Relaxed point defects in YIr3 (P63/mmc)

Each is one defect in a periodic cell, named by the atoms that it adds and removes. Nearby atoms may have rearranged, and its site needn't be the most stable one. Unless it was free, the lattice is the bulk crystal's, which may come from another functional.

One Ir vacancy (Ir71Y24), relaxed in r2SCAN:
95
Lattice="-10.5472 0 0 5.2736 -9.1341 0 0 0 17.4538" pbc="T T T"
Ir -5.274 0 0.025
Y 0 -6.083 0.715
Y -7.916 -1.526 0.715
Y -2.631 -1.526 0.715
Y -5.274 -6.089 0.761
Ir -3.959 -8.373 2.221
Ir -1.324 -8.37 2.228
Ir 1.324 -8.37 2.228
Ir 3.959 -8.373 2.221
Ir -2.639 -6.086 2.221
Ir 2.639 -6.086 2.221
Ir -6.594 -3.809 2.221
Ir -3.953 -3.809 2.221
Ir -1.312 -3.802 2.168
Ir 1.312 -3.802 2.168
Ir -5.274 -1.528 2.228
Ir 0 -1.53 2.168
Ir -2.659 -7.599 4.363
Ir 2.659 -7.599 4.363
Y -5.274 -6.089 4.363
Y 0 -6.11 4.363
Ir -2.567 -4.527 4.363
Ir 2.567 -4.527 4.363
Ir -5.274 -3.07 4.363
Ir 0 -3.045 4.363
Y -7.893 -1.512 4.363
Y -2.654 -1.512 4.363
Ir 0 -0.08 4.363
Ir -5.274 0 4.363
Ir -3.959 -8.373 6.506
Ir -1.324 -8.37 6.499
Ir 1.324 -8.37 6.499
Ir 3.959 -8.373 6.506
Ir -2.639 -6.086 6.506
Ir 2.639 -6.086 6.506
Ir -6.594 -3.809 6.506
Ir -3.953 -3.809 6.506
Ir -5.274 -1.528 6.499
Ir -1.312 -3.802 6.559
Ir 1.312 -3.802 6.559
Ir 0 -1.53 6.559
Y -5.274 -6.089 7.966
Y 0 -6.083 8.012
Y -7.916 -1.526 8.012
Y -2.631 -1.526 8.012
Ir -5.274 0 8.702
Ir -5.274 -9.095 8.763
Ir -7.876 -4.587 8.763
Ir -2.671 -4.587 8.763
Y -2.63 -7.616 9.442
Y 2.63 -7.616 9.442
Y -5.274 -3.037 9.442
Y 0 -3.045 9.482
Ir -5.274 -7.568 10.946
Ir 0 -7.615 10.91
Ir -6.554 -5.35 10.946
Ir -3.993 -5.35 10.946
Ir -6.589 -0.76 10.91
Ir -3.958 -0.76 10.91
Ir -1.312 -5.327 10.974
Ir 1.312 -5.327 10.974
Ir -7.915 -3.04 10.974
Ir -2.632 -3.04 10.974
Ir -9.227 -0.767 10.974
Ir -1.32 -0.767 10.974
Ir -5.274 -9.072 13.09
Y -2.745 -7.55 13.09
Y 2.745 -7.55 13.09
Ir 0 -6.184 13.09
Ir -7.856 -4.598 13.09
Ir -2.691 -4.598 13.09
Y -5.274 -3.169 13.09
Y 0 -3.045 13.09
Ir -7.828 -1.475 13.09
Ir -2.719 -1.475 13.09
Ir -5.274 0 13.09
Ir -5.274 -7.568 15.234
Ir -6.554 -5.35 15.234
Ir -3.993 -5.35 15.234
Ir -1.312 -5.327 15.207
Ir 1.312 -5.327 15.207
Ir -7.915 -3.04 15.207
Ir -2.632 -3.04 15.207
Ir -9.227 -0.767 15.207
Ir -1.32 -0.767 15.207
Ir 0 -7.615 15.27
Ir -6.589 -0.76 15.27
Ir -3.958 -0.76 15.27
Y -2.63 -7.616 16.738
Y 2.63 -7.616 16.738
Y -5.274 -3.037 16.738
Y 0 -3.045 16.699
Ir -5.274 -9.095 17.418
Ir -7.876 -4.587 17.418
Ir -2.671 -4.587 17.418
